Relaxed structures from a DFT study of interstitial Ni at the C core of the basal 90° Shockley partial in SiC (P63mc)

They can include metastable forms and reference structures, such as a clean host or a free molecule. Learned potentials proposed many of the starting structures, and made any amorphous part.

The defect in the dipole's cell (C448NiSi448), relaxed in r2SCAN:
897
Lattice="19.5527 -20.1928 -1.5565 17.7566 20.1928 1.5522 0 0 12.3107" pbc="T T T"
Si 8.983 -2.393 -0.17
C 8.895 -5.509 -0.059
C 17.573 -17.965 -0.019
Si 19.362 -17.341 -0.015
C 19.451 -15.448 -0.016
Si 15.936 -14.796 -0.015
Si 21.239 -14.82 -0.018
C 15.969 -12.906 -0.014
C 21.282 -12.918 -0.017
Si 14.205 -12.277 -0.013
Si 19.51 -12.286 -0.015
Si 24.851 -12.305 -0.023
C 14.205 -10.404 -0.012
C 19.52 -10.394 -0.013
C 24.865 -10.395 -0.016
Si 12.43 -9.795 -0.013
Si 17.742 -9.765 -0.012
Si 23.083 -9.752 -0.014
Si 28.434 -9.76 -0.017
C 12.415 -7.922 -0.017
C 17.722 -7.873 -0.01
C 23.077 -7.842 -0.01
C 28.443 -7.831 -0.01
Si 8.886 -7.356 -0.032
Si 14.174 -7.287 -0.011
Si 19.491 -7.24 -0.009
Si 24.859 -7.196 -0.01
Si 30.236 -7.206 -0.018
C 14.136 -5.411 -0.007
C 19.439 -5.35 -0.007
C 24.83 -5.285 -0.004
C 30.262 -5.289 -0.022
Si 10.651 -4.894 -0.014
Si 5.416 -4.802 -0.014
Si 15.879 -4.751 -0.005
Si 21.203 -4.705 -0.008
Si 32.082 -4.69 -0.013
Si 26.62 -4.618 0.03
C 10.663 -3.063 -0.002
C 5.501 -2.904 -0.008
C 15.782 -2.86 0.003
C 21.089 -2.81 -0.01
C 32.163 -2.784 -0.019
Si 13.998 -2.259 0.007
Si 3.786 -2.244 0.003
Si 19.269 -2.198 -0.004
Si 24.643 -2.115 0.012
Si 30.375 -2.108 -0.031
C 13.796 -0.371 0.029
C 3.996 -0.345 0.035
C 19.059 -0.313 -0.001
C 36.007 -0.304 -0.01
C 26.565 -2.684 0.091
Si 12.002 0.219 0.076
Si 27.168 0.537 0.37
Si 9.435 0.168 1.232
C 8.097 -3.039 1.381
Si 25.078 0.535 1.404
Ni 6.989 1.326 1.373
C 8.993 2.074 1.421
C 20.22 -17.978 1.528
Si 22.024 -17.359 1.534
C 22.114 -15.462 1.523
C 16.803 -15.433 1.523
Si 18.58 -14.807 1.522
Si 23.913 -14.839 1.521
C 13.325 -12.885 1.527
C 18.621 -12.911 1.523
C 23.95 -12.93 1.519
Si 16.855 -12.281 1.524
Si 22.175 -12.29 1.522
C 11.55 -10.414 1.527
C 16.86 -10.399 1.526
C 22.19 -10.39 1.524
C 27.54 -10.407 1.521
Si 9.774 -9.811 1.525
Si 15.085 -9.778 1.527
Si 20.408 -9.76 1.526
Si 25.761 -9.751 1.523
C 9.768 -7.947 1.514
C 15.065 -7.896 1.527
C 20.392 -7.86 1.529
C 25.763 -7.83 1.528
Si 11.534 -7.333 1.527
Si 16.826 -7.258 1.53
Si 22.168 -7.224 1.529
Si 27.55 -7.187 1.533
C 6.263 -5.455 1.518
C 11.518 -5.475 1.531
C 16.776 -5.373 1.534
C 22.12 -5.329 1.531
C 27.558 -5.267 1.546
Si 8.039 -4.882 1.464
Si 13.25 -4.795 1.533
Si 18.53 -4.726 1.533
Si 23.893 -4.675 1.533
Si 29.385 -4.656 1.531
C 2.891 -2.869 1.538
C 13.184 -2.907 1.545
C 18.417 -2.833 1.536
C 23.777 -2.781 1.536
C 29.455 -2.759 1.531
Si 6.412 -2.331 1.538
Si 11.415 -2.327 1.535
Si 16.615 -2.219 1.544
Si 21.94 -2.174 1.534
Si 33.117 -2.174 1.524
C 1.341 -0.316 1.546
C 21.694 -0.292 1.531
C 33.358 -0.281 1.497
Si 19.895 0.328 1.542
Si 35.158 0.336 1.52
Si 29.924 0.394 1.522
C 3.322 2.196 1.542
C 19.726 2.22 1.543
Si 10.756 2.742 1.525
Si 5.116 2.834 1.531
Si 16.155 2.82 1.548
Si 21.469 2.865 1.541
Si 31.854 2.893 1.541
C 5.24 4.719 1.532
C 10.685 4.651 1.532
C 16.068 4.711 1.544
C 21.396 4.749 1.546
C 31.919 4.778 1.54
Si 7.052 5.311 1.506
Si 12.469 5.311 1.541
Si 17.838 5.355 1.543
Si 28.424 5.456 1.547
C 7.076 7.232 1.525
C 12.443 7.223 1.541
C 17.798 7.25 1.543
C 23.118 7.282 1.548
C 28.425 7.32 1.542
Si 10.655 7.856 1.537
Si 16.013 7.869 1.543
Si 21.342 7.888 1.545
Si 26.65 7.914 1.548
C 10.659 9.773 1.541
C 16.007 9.764 1.543
C 21.33 9.766 1.543
C 26.644 9.774 1.539
Si 14.23 10.401 1.543
Si 19.559 10.397 1.543
Si 24.868 10.383 1.541
C 14.253 12.308 1.545
C 19.575 12.289 1.544
C 24.868 12.25 1.537
Si 16.042 12.929 1.545
Si 21.351 12.902 1.542
C 16.097 14.824 1.547
C 21.395 14.786 1.542
Si 17.893 15.45 1.547
Si 16.256 17.994 1.548
Si 27.661 -2.093 1.606
C 11.191 -0.444 1.597
C 16.397 -0.333 1.561
Si 3.144 0.306 1.562
Si 14.575 0.28 1.587
C 14.385 2.174 1.554
C 30.08 2.287 1.556
C 24.909 2.386 1.551
Si 26.661 2.99 1.601
C 26.664 4.846 1.573
Si 23.146 5.404 1.551
C 18.005 17.347 1.551
C 28.155 -0.24 1.736
C 6.89 -0.568 1.945
C 8.398 -0.597 2.578
Si 8.858 -2.402 2.938
Si 8.887 -7.346 3.049
C 8.888 -5.488 3.028
Si 24.684 -2.119 3.044
C 24.41 -0.237 3.001
C 30.818 -0.25 3.012
Si 22.555 0.36 3.05
Si 32.561 0.36 3.049
Si 7.954 2.756 3.014
C 7.954 4.657 3.03
C 17.567 -17.964 3.061
Si 19.356 -17.339 3.063
C 19.447 -15.446 3.061
Si 15.946 -14.782 3.063
Si 21.235 -14.818 3.06
C 15.976 -12.898 3.064
C 21.279 -12.916 3.06
Si 14.207 -12.279 3.067
Si 19.508 -12.285 3.062
Si 24.852 -12.305 3.056
C 14.207 -10.407 3.067
C 19.519 -10.394 3.065
C 24.867 -10.394 3.061
Si 12.433 -9.799 3.066
Si 17.741 -9.767 3.066
Si 23.084 -9.752 3.063
Si 28.434 -9.759 3.063
C 12.421 -7.932 3.063
C 17.721 -7.875 3.069
C 23.077 -7.842 3.067
C 28.443 -7.83 3.073
Si 14.176 -7.288 3.066
Si 19.49 -7.241 3.068
Si 24.86 -7.197 3.067
Si 30.236 -7.206 3.074
C 14.139 -5.412 3.069
C 19.437 -5.352 3.072
C 24.833 -5.288 3.068
C 30.264 -5.289 3.083
Si 10.635 -4.851 3.057
Si 5.417 -4.813 3.066
Si 15.879 -4.749 3.073
Si 21.201 -4.707 3.07
Si 32.089 -4.698 3.072
Si 26.623 -4.62 3.075
C 10.612 -2.97 3.069
C 5.508 -2.935 3.073
C 15.778 -2.856 3.082
C 21.082 -2.815 3.071
C 32.183 -2.803 3.076
C 26.573 -2.688 3.078
Si 3.795 -2.253 3.076
Si 13.988 -2.254 3.091
Si 19.266 -2.199 3.076
Si 30.413 -2.112 3.068
C 3.981 -0.355 3.097
C 13.71 -0.372 3.148
C 19.049 -0.316 3.075
C 35.998 -0.302 3.07
Si 0.499 0.322 3.088
Si 17.25 0.31 3.089
C 11.668 2.111 3.095
C 6.021 2.152 3.092
C 17.072 2.203 3.085
C 22.354 2.247 3.082
C 32.706 2.254 3.073
C 27.524 2.376 3.147
Si 13.457 2.777 3.094
Si 18.826 2.843 3.08
Si 24.07 2.929 3.101
Si 34.48 2.871 3.072
Si 29.274 2.997 3.091
C 13.377 4.678 3.082
C 18.741 4.73 3.082
C 24.03 4.8 3.101
C 29.298 4.849 3.081
Si 9.764 5.282 3.066
Si 15.157 5.333 3.083
Si 20.5 5.374 3.083
Si 25.782 5.444 3.107
Si 31.068 5.435 3.079
C 9.759 7.21 3.075
C 15.122 7.237 3.082
C 20.463 7.263 3.083
C 25.769 7.31 3.091
Si 7.977 7.865 3.068
Si 13.333 7.859 3.082
Si 18.684 7.878 3.082
Si 23.994 7.903 3.086
Si 29.31 7.916 3.082
C 13.332 9.766 3.082
C 18.673 9.766 3.082
C 23.984 9.769 3.081
Si 11.554 10.419 3.081
Si 16.9 10.399 3.082
Si 22.212 10.391 3.081
C 11.57 12.343 3.084
C 16.921 12.297 3.083
C 22.219 12.272 3.08
Si 18.702 12.919 3.083
Si 23.993 12.869 3.075
Si 13.368 12.951 3.083
C 18.756 14.809 3.085
C 13.413 14.851 3.083
Si 20.542 15.428 3.084
Si 15.223 15.467 3.085
C 15.329 17.365 3.085
Si 18.912 17.979 3.091
Si 5.772 0.218 3.204
Si 11.831 0.208 3.195
Si 27.874 0.563 3.442
Si 8.379 0.196 4.335
C 8.072 -3.022 4.515
Si 29.968 0.539 4.47
C 8.803 2.077 4.52
C 20.22 -17.976 4.599
Si 22.024 -17.354 4.602
C 22.112 -15.459 4.596
C 16.8 -15.434 4.601
Si 18.578 -14.807 4.601
Si 23.911 -14.839 4.591
C 13.322 -12.892 4.606
C 18.62 -12.911 4.602
C 23.949 -12.93 4.593
Si 16.854 -12.281 4.604
Si 22.175 -12.289 4.598
C 11.551 -10.414 4.605
C 16.859 -10.398 4.606
C 22.19 -10.39 4.602
C 27.539 -10.407 4.598
Si 9.774 -9.813 4.601
Si 15.084 -9.777 4.605
Si 20.408 -9.758 4.604
Si 25.761 -9.749 4.601
C 9.769 -7.951 4.588
C 15.064 -7.894 4.607
C 20.394 -7.858 4.607
C 25.762 -7.827 4.606
Si 11.533 -7.332 4.595
Si 16.825 -7.257 4.608
Si 22.17 -7.221 4.606
Si 27.545 -7.177 4.612
C 6.262 -5.464 4.599
C 11.517 -5.471 4.592
C 16.775 -5.373 4.612
C 22.127 -5.324 4.608
C 27.536 -5.243 4.624
Si 8.028 -4.878 4.566
Si 13.255 -4.804 4.609
Si 18.529 -4.726 4.611
Si 23.905 -4.668 4.606
Si 29.34 -4.605 4.608
C 2.895 -2.865 4.617
C 13.195 -2.924 4.622
C 18.416 -2.834 4.615
C 23.811 -2.765 4.599
C 29.337 -2.631 4.603
Si 11.429 -2.377 4.638
Si 6.393 -2.3 4.615
Si 16.617 -2.219 4.621
Si 21.952 -2.172 4.603
Si 33.127 -2.175 4.606
C 1.36 -0.316 4.633
C 16.411 -0.333 4.628
C 21.695 -0.293 4.581
C 33.358 -0.283 4.603
Si 14.602 0.283 4.647
Si 19.894 0.328 4.603
Si 35.155 0.337 4.612
Si 25.118 0.387 4.6
C 3.356 2.192 4.629
C 14.401 2.177 4.628
C 19.721 2.22 4.618
C 24.957 2.284 4.633
C 30.138 2.389 4.619
Si 10.69 2.681 4.606
Si 5.187 2.791 4.632
Si 16.164 2.823 4.624
Si 21.462 2.865 4.618
Si 31.887 2.936 4.614
C 10.656 4.618 4.612
C 5.249 4.696 4.614
C 16.073 4.713 4.621
C 21.393 4.751 4.621
C 26.661 4.832 4.649
C 31.938 4.807 4.616
Si 7.057 5.302 4.592
Si 12.454 5.294 4.618
Si 17.841 5.356 4.621
Si 23.14 5.416 4.627
Si 28.424 5.446 4.63
C 7.078 7.227 4.604
C 12.436 7.215 4.618
C 17.8 7.251 4.621
C 23.114 7.29 4.625
C 28.425 7.313 4.623
Si 10.653 7.855 4.615
Si 16.014 7.87 4.62
Si 21.34 7.89 4.622
Si 26.651 7.912 4.627
C 10.658 9.773 4.618
C 16.008 9.765 4.62
C 21.328 9.767 4.62
C 26.644 9.772 4.617
Si 14.231 10.404 4.62
Si 19.558 10.397 4.621
Si 24.869 10.383 4.618
C 14.252 12.311 4.622
C 19.573 12.287 4.621
C 24.869 12.253 4.613
Si 16.042 12.93 4.622
Si 21.349 12.899 4.62
C 16.097 14.825 4.623
C 21.394 14.781 4.621
Si 17.894 15.451 4.624
C 18.005 17.35 4.629
Si 16.253 17.994 4.626
Si 27.38 -2.064 4.673
C 6.621 -0.403 4.731
Si 3.18 0.299 4.659
Si 26.667 2.972 4.675
C 26.893 -0.233 4.798
C 11.035 -0.546 4.851
C 9.5 -0.561 5.559
Si 8.985 -2.394 5.988
C 17.57 -17.965 6.135
Si 19.357 -17.339 6.136
C 19.447 -15.446 6.138
Si 15.936 -14.796 6.141
Si 21.234 -14.817 6.135
C 15.969 -12.906 6.142
C 21.279 -12.915 6.136
Si 14.205 -12.277 6.143
Si 19.508 -12.285 6.139
Si 24.85 -12.301 6.13
C 14.205 -10.405 6.143
C 19.52 -10.393 6.142
C 24.865 -10.392 6.138
Si 12.43 -9.795 6.144
Si 17.742 -9.765 6.144
Si 23.083 -9.751 6.141
Si 28.434 -9.759 6.138
C 12.415 -7.923 6.142
C 17.722 -7.873 6.146
C 23.077 -7.841 6.145
C 28.443 -7.83 6.145
Si 8.887 -7.359 6.125
Si 14.174 -7.286 6.147
Si 19.491 -7.24 6.146
Si 24.859 -7.196 6.146
Si 30.236 -7.205 6.137
C 8.896 -5.512 6.101
C 19.439 -5.35 6.149
C 30.262 -5.289 6.133
Si 10.651 -4.895 6.144
Si 5.413 -4.813 6.136
Si 21.203 -4.705 6.147
Si 32.082 -4.69 6.142
C 5.496 -2.927 6.138
C 21.089 -2.81 6.145
C 32.163 -2.784 6.136
Si 30.375 -2.108 6.124
C 24.234 -0.261 6.104
C 36.008 -0.304 6.143
C 30.639 -0.217 6.077
Si 22.49 0.351 6.13
Si 32.492 0.37 6.12
C 11.693 2.117 6.149
Si 7.951 2.723 6.098
C 7.955 4.647 6.126
Si 9.759 5.283 6.146
Si 7.977 7.866 6.146
C 14.136 -5.41 6.152
C 24.83 -5.284 6.151
Si 15.879 -4.75 6.152
Si 26.62 -4.617 6.185
C 10.663 -3.065 6.158
C 15.781 -2.859 6.161
C 26.565 -2.684 6.246
Si 13.997 -2.257 6.166
Si 3.796 -2.238 6.162
Si 19.269 -2.198 6.152
Si 24.643 -2.115 6.167
C 13.793 -0.369 6.19
C 4.056 -0.343 6.219
C 19.059 -0.313 6.155
Si 11.999 0.223 6.237
Si 0.494 0.324 6.158
Si 17.245 0.31 6.169
C 6.093 2.147 6.18
C 17.07 2.203 6.165
C 22.345 2.246 6.152
C 32.693 2.256 6.151
C 27.513 2.353 6.226
Si 13.468 2.792 6.158
Si 18.826 2.84 6.161
Si 24.064 2.934 6.155
Si 29.266 2.946 6.174
Si 34.474 2.868 6.152
C 13.383 4.686 6.158
C 18.741 4.729 6.16
C 24.027 4.802 6.159
C 29.291 4.818 6.167
Si 15.161 5.337 6.158
Si 20.501 5.373 6.161
Si 25.781 5.441 6.181
Si 31.061 5.423 6.158
C 9.758 7.211 6.152
C 15.124 7.239 6.159
C 20.463 7.262 6.161
C 25.769 7.308 6.168
Si 13.335 7.859 6.156
Si 18.683 7.878 6.16
Si 23.994 7.902 6.164
Si 29.31 7.917 6.16
C 13.334 9.764 6.158
C 18.673 9.765 6.16
C 23.984 9.769 6.158
Si 11.556 10.414 6.158
Si 16.899 10.399 6.16
Si 22.212 10.39 6.159
C 11.575 12.332 6.162
C 16.92 12.298 6.161
C 22.219 12.269 6.158
Si 13.37 12.948 6.163
Si 18.702 12.919 6.16
Si 23.994 12.864 6.154
C 13.419 14.847 6.165
C 18.756 14.809 6.162
Si 20.543 15.43 6.162
Si 15.226 15.465 6.164
C 15.335 17.363 6.165
Si 18.916 17.98 6.17
Si 5.941 0.248 6.292
Si 27.168 0.537 6.526
Si 9.419 0.199 7.377
C 8.077 -3.032 7.53
Si 8.034 -4.881 7.619
Si 25.078 0.535 7.559
C 8.967 2.094 7.573
C 20.215 -17.977 7.675
Si 22.018 -17.352 7.672
C 22.109 -15.456 7.672
C 16.802 -15.433 7.678
Si 18.579 -14.806 7.677
Si 23.907 -14.83 7.66
C 13.325 -12.885 7.682
C 18.621 -12.911 7.678
C 23.947 -12.924 7.667
Si 16.855 -12.281 7.68
Si 22.173 -12.287 7.675
C 11.55 -10.414 7.683
C 16.86 -10.399 7.681
C 22.189 -10.388 7.679
C 27.54 -10.406 7.676
Si 9.774 -9.811 7.681
Si 15.085 -9.778 7.683
Si 20.407 -9.758 7.681
Si 25.761 -9.75 7.678
C 9.768 -7.947 7.671
C 15.066 -7.896 7.683
C 20.392 -7.86 7.684
C 25.763 -7.829 7.683
Si 11.533 -7.33 7.686
Si 16.826 -7.257 7.686
Si 22.168 -7.223 7.684
Si 27.55 -7.186 7.689
C 6.26 -5.458 7.673
C 11.515 -5.47 7.691
C 16.777 -5.372 7.69
C 22.12 -5.329 7.687
C 27.558 -5.267 7.701
Si 13.247 -4.791 7.69
Si 18.53 -4.726 7.689
Si 23.893 -4.675 7.688
Si 29.385 -4.656 7.686
C 2.889 -2.87 7.691
C 13.175 -2.9 7.704
C 18.417 -2.833 7.692
C 23.777 -2.781 7.691
C 29.455 -2.759 7.687
Si 6.378 -2.359 7.682
Si 11.404 -2.315 7.692
Si 16.616 -2.218 7.701
Si 21.941 -2.174 7.689
Si 33.116 -2.174 7.679
C 1.337 -0.315 7.696
C 16.397 -0.332 7.717
C 21.694 -0.292 7.687
C 33.356 -0.282 7.651
Si 3.143 0.306 7.707
Si 14.576 0.283 7.744
Si 19.896 0.328 7.697
Si 35.155 0.336 7.672
Si 29.924 0.393 7.677
C 3.341 2.2 7.694
C 14.386 2.176 7.71
C 19.726 2.22 7.699
C 30.08 2.287 7.712
C 24.909 2.386 7.707
Si 5.17 2.807 7.684
Si 10.754 2.755 7.676
Si 16.156 2.821 7.704
Si 21.469 2.865 7.696
Si 31.854 2.893 7.696
C 5.24 4.708 7.682
C 10.687 4.659 7.688
C 16.069 4.712 7.699
C 21.396 4.75 7.701
C 26.664 4.845 7.729
C 31.918 4.778 7.696
Si 7.051 5.312 7.661
Si 12.47 5.314 7.696
Si 17.839 5.355 7.699
Si 23.146 5.404 7.707
Si 28.424 5.456 7.703
C 7.074 7.234 7.68
C 12.444 7.226 7.696
C 17.798 7.251 7.699
C 23.118 7.282 7.703
C 28.425 7.32 7.698
Si 10.655 7.854 7.693
Si 16.013 7.869 7.698
Si 21.342 7.887 7.7
Si 26.65 7.913 7.704
C 10.658 9.773 7.696
C 16.008 9.764 7.699
C 21.329 9.765 7.698
C 26.644 9.774 7.696
Si 14.23 10.401 7.698
Si 19.559 10.396 7.698
Si 24.868 10.381 7.696
C 24.868 12.248 7.692
C 14.253 12.308 7.701
C 19.574 12.287 7.699
Si 16.042 12.929 7.7
Si 21.349 12.898 7.697
C 16.097 14.824 7.702
C 21.392 14.781 7.697
Si 17.893 15.45 7.702
C 18.005 17.346 7.705
Si 16.256 17.994 7.703
Si 27.661 -2.093 7.762
C 11.169 -0.424 7.763
Si 26.661 2.99 7.757
C 6.753 -0.522 7.909
C 28.155 -0.24 7.892
C 8.284 -0.528 8.639
Si 8.813 -2.36 9.071
Si 7.935 2.72 9.118
C 17.567 -17.965 9.215
Si 19.356 -17.339 9.215
C 19.447 -15.446 9.216
Si 15.947 -14.782 9.219
Si 21.235 -14.817 9.213
C 15.976 -12.898 9.22
C 21.28 -12.916 9.215
Si 14.207 -12.279 9.222
Si 19.508 -12.285 9.218
Si 24.851 -12.304 9.208
C 14.207 -10.407 9.222
C 19.519 -10.394 9.22
C 24.866 -10.394 9.216
Si 12.433 -9.798 9.221
Si 17.741 -9.767 9.222
Si 23.083 -9.752 9.219
Si 28.433 -9.759 9.218
C 12.421 -7.931 9.218
C 17.721 -7.875 9.224
C 23.077 -7.842 9.222
C 28.443 -7.83 9.228
Si 8.885 -7.343 9.205
Si 14.176 -7.287 9.221
Si 19.49 -7.241 9.224
Si 24.859 -7.197 9.222
Si 30.236 -7.206 9.23
C 8.882 -5.482 9.182
C 14.138 -5.41 9.224
C 19.437 -5.352 9.227
C 24.833 -5.288 9.224
C 30.264 -5.289 9.238
Si 5.411 -4.819 9.22
Si 10.623 -4.836 9.21
Si 15.878 -4.748 9.229
Si 21.201 -4.707 9.226
Si 32.089 -4.698 9.228
Si 26.623 -4.62 9.23
C 5.495 -2.942 9.226
C 10.58 -2.941 9.22
C 15.777 -2.855 9.237
C 21.083 -2.815 9.227
C 32.183 -2.803 9.231
C 26.573 -2.688 9.233
Si 13.986 -2.25 9.247
Si 3.784 -2.248 9.229
Si 19.267 -2.199 9.231
Si 24.684 -2.119 9.2
Si 30.413 -2.112 9.223
C 3.962 -0.346 9.248
C 19.05 -0.315 9.23
C 35.991 -0.302 9.222
C 24.411 -0.237 9.156
C 30.818 -0.25 9.168
Si 0.488 0.324 9.234
Si 17.252 0.31 9.244
Si 22.555 0.36 9.205
Si 32.561 0.36 9.204
C 6.054 2.139 9.2
C 11.666 2.118 9.247
C 17.072 2.204 9.24
C 22.354 2.247 9.237
C 32.706 2.254 9.228
Si 13.456 2.78 9.249
Si 18.826 2.843 9.236
Si 34.479 2.87 9.226
Si 29.274 2.997 9.247
C 7.949 4.644 9.179
C 13.378 4.68 9.238
C 18.741 4.73 9.237
C 29.298 4.849 9.237
Si 9.757 5.279 9.221
Si 15.158 5.334 9.239
Si 20.501 5.374 9.238
Si 31.068 5.434 9.235
C 9.757 7.208 9.23
C 15.122 7.238 9.238
C 20.463 7.263 9.238
C 25.769 7.31 9.247
Si 7.977 7.867 9.222
Si 13.333 7.86 9.237
Si 18.683 7.878 9.237
Si 23.994 7.903 9.242
Si 29.31 7.916 9.238
C 13.332 9.766 9.238
C 18.673 9.765 9.237
C 23.984 9.769 9.236
Si 11.554 10.419 9.236
Si 16.899 10.399 9.237
Si 22.212 10.39 9.237
C 11.569 12.343 9.239
C 16.92 12.297 9.239
C 22.219 12.27 9.235
Si 18.701 12.918 9.238
Si 23.993 12.867 9.23
Si 13.368 12.95 9.238
C 18.755 14.808 9.24
C 13.413 14.851 9.239
Si 20.541 15.427 9.238
Si 15.223 15.466 9.24
C 15.328 17.365 9.239
Si 18.911 17.98 9.244
C 13.708 -0.368 9.302
Si 5.755 0.247 9.267
C 27.524 2.376 9.303
Si 24.07 2.929 9.257
C 24.03 4.8 9.256
Si 25.782 5.444 9.262
Si 11.829 0.216 9.355
Si 27.874 0.563 9.597
Si 8.335 0.212 10.465
Si 29.968 0.539 10.626
C 8.797 2.08 10.646
Si 22.019 -17.354 10.748
Si 23.911 -14.837 10.739
C 23.95 -12.929 10.747
C 9.768 -7.949 10.742
Si 11.532 -7.327 10.748
C 11.513 -5.463 10.742
Si 8.025 -4.869 10.718
C 8.06 -3.005 10.662
C 21.695 -0.293 10.736
Si 5.165 2.821 10.729
C 5.239 4.717 10.745
Si 7.054 5.304 10.734
C 20.218 -17.977 10.753
C 22.113 -15.459 10.75
C 16.801 -15.435 10.757
Si 18.58 -14.808 10.757
C 13.322 -12.891 10.761
C 18.621 -12.912 10.757
Si 16.855 -12.281 10.76
Si 22.175 -12.29 10.753
C 11.55 -10.414 10.759
C 16.86 -10.398 10.761
C 22.19 -10.39 10.757
C 27.539 -10.408 10.753
Si 9.774 -9.811 10.755
Si 15.085 -9.777 10.76
Si 20.408 -9.758 10.759
Si 25.761 -9.751 10.756
C 15.065 -7.894 10.761
C 20.394 -7.858 10.762
C 25.762 -7.828 10.762
Si 16.826 -7.257 10.763
Si 22.171 -7.221 10.762
Si 27.545 -7.177 10.767
C 6.259 -5.458 10.757
C 16.776 -5.373 10.766
C 22.127 -5.324 10.764
C 27.536 -5.243 10.78
Si 13.253 -4.802 10.763
Si 18.529 -4.726 10.766
Si 23.905 -4.668 10.762
Si 29.34 -4.605 10.763
C 2.89 -2.866 10.77
C 13.188 -2.922 10.773
C 18.416 -2.834 10.77
C 23.811 -2.765 10.754
C 29.338 -2.631 10.759
Si 11.421 -2.369 10.789
Si 6.375 -2.303 10.759
Si 16.617 -2.218 10.775
Si 21.952 -2.172 10.759
Si 33.127 -2.175 10.761
Si 27.38 -2.064 10.828
C 6.575 -0.411 10.793
C 1.338 -0.315 10.78
C 16.413 -0.332 10.782
C 33.358 -0.283 10.759
Si 3.14 0.31 10.785
Si 14.604 0.284 10.8
Si 19.894 0.328 10.759
Si 35.154 0.337 10.767
Si 25.118 0.387 10.755
C 3.338 2.201 10.763
C 14.401 2.178 10.782
C 19.721 2.22 10.774
C 24.957 2.284 10.788
C 30.138 2.389 10.775
Si 10.688 2.681 10.758
Si 16.163 2.824 10.779
Si 21.462 2.865 10.773
Si 31.888 2.935 10.77
Si 26.667 2.972 10.83
C 10.654 4.618 10.767
C 16.073 4.713 10.776
C 21.393 4.751 10.777
C 26.661 4.832 10.804
C 31.938 4.807 10.772
Si 12.453 5.294 10.773
Si 17.841 5.356 10.776
Si 23.14 5.416 10.783
Si 28.424 5.446 10.786
C 7.077 7.229 10.757
C 12.435 7.214 10.773
C 17.8 7.251 10.776
C 23.114 7.29 10.78
C 28.425 7.313 10.778
Si 10.653 7.855 10.769
Si 16.014 7.87 10.776
Si 21.34 7.891 10.778
Si 26.651 7.912 10.782
C 10.658 9.773 10.773
C 16.008 9.765 10.776
C 21.328 9.767 10.776
C 26.644 9.772 10.773
Si 14.23 10.404 10.776
Si 19.558 10.397 10.776
Si 24.869 10.384 10.774
C 14.252 12.311 10.777
C 19.572 12.287 10.777
C 24.869 12.255 10.77
Si 16.042 12.93 10.777
Si 21.348 12.897 10.775
C 16.096 14.824 10.778
C 21.39 14.778 10.775
Si 17.893 15.45 10.779
C 18.003 17.349 10.782
Si 16.251 17.994 10.78
C 11.028 -0.54 10.999
C 26.893 -0.233 10.954
C 9.483 -0.559 11.686
C 30.64 -0.217 12.233
C 5.996 2.235 12.245
Si 7.964 2.756 12.201
C 24.234 -0.261 12.259
Si 0.492 0.324 12.316
Si 5.779 0.295 12.252
Si 17.245 0.31 12.324
Si 22.49 0.351 12.286
Si 32.494 0.37 12.277
C 11.692 2.115 12.304
C 17.07 2.203 12.32
C 22.345 2.246 12.308
C 32.694 2.255 12.307
Si 13.467 2.79 12.312
Si 18.826 2.84 12.316
Si 24.064 2.934 12.31
Si 29.266 2.946 12.329
Si 34.476 2.867 12.309
C 7.957 4.66 12.277
C 13.382 4.685 12.313
C 18.741 4.729 12.316
C 24.027 4.802 12.314
C 29.292 4.818 12.323
Si 9.762 5.286 12.301
Si 15.16 5.337 12.313
Si 20.501 5.373 12.317
Si 25.781 5.442 12.336
Si 31.061 5.423 12.313
C 9.759 7.213 12.308
C 15.124 7.239 12.314
C 20.463 7.262 12.317
C 25.769 7.308 12.323
Si 7.977 7.865 12.3
Si 13.334 7.858 12.311
Si 18.683 7.878 12.316
Si 23.994 7.903 12.319
Si 29.31 7.917 12.315
C 13.334 9.764 12.313
C 18.673 9.765 12.316
C 23.984 9.769 12.314
Si 11.556 10.414 12.313
Si 16.899 10.399 12.315
Si 22.212 10.391 12.314
C 11.575 12.332 12.317
C 16.92 12.298 12.316
C 22.219 12.271 12.313
Si 13.37 12.948 12.318
Si 18.701 12.919 12.316
Si 23.993 12.868 12.311
C 13.419 14.847 12.321
C 18.755 14.809 12.317
Si 20.541 15.429 12.316
Si 15.226 15.465 12.319
C 15.335 17.364 12.321
Si 18.91 17.979 12.323
C 27.513 2.353 12.382
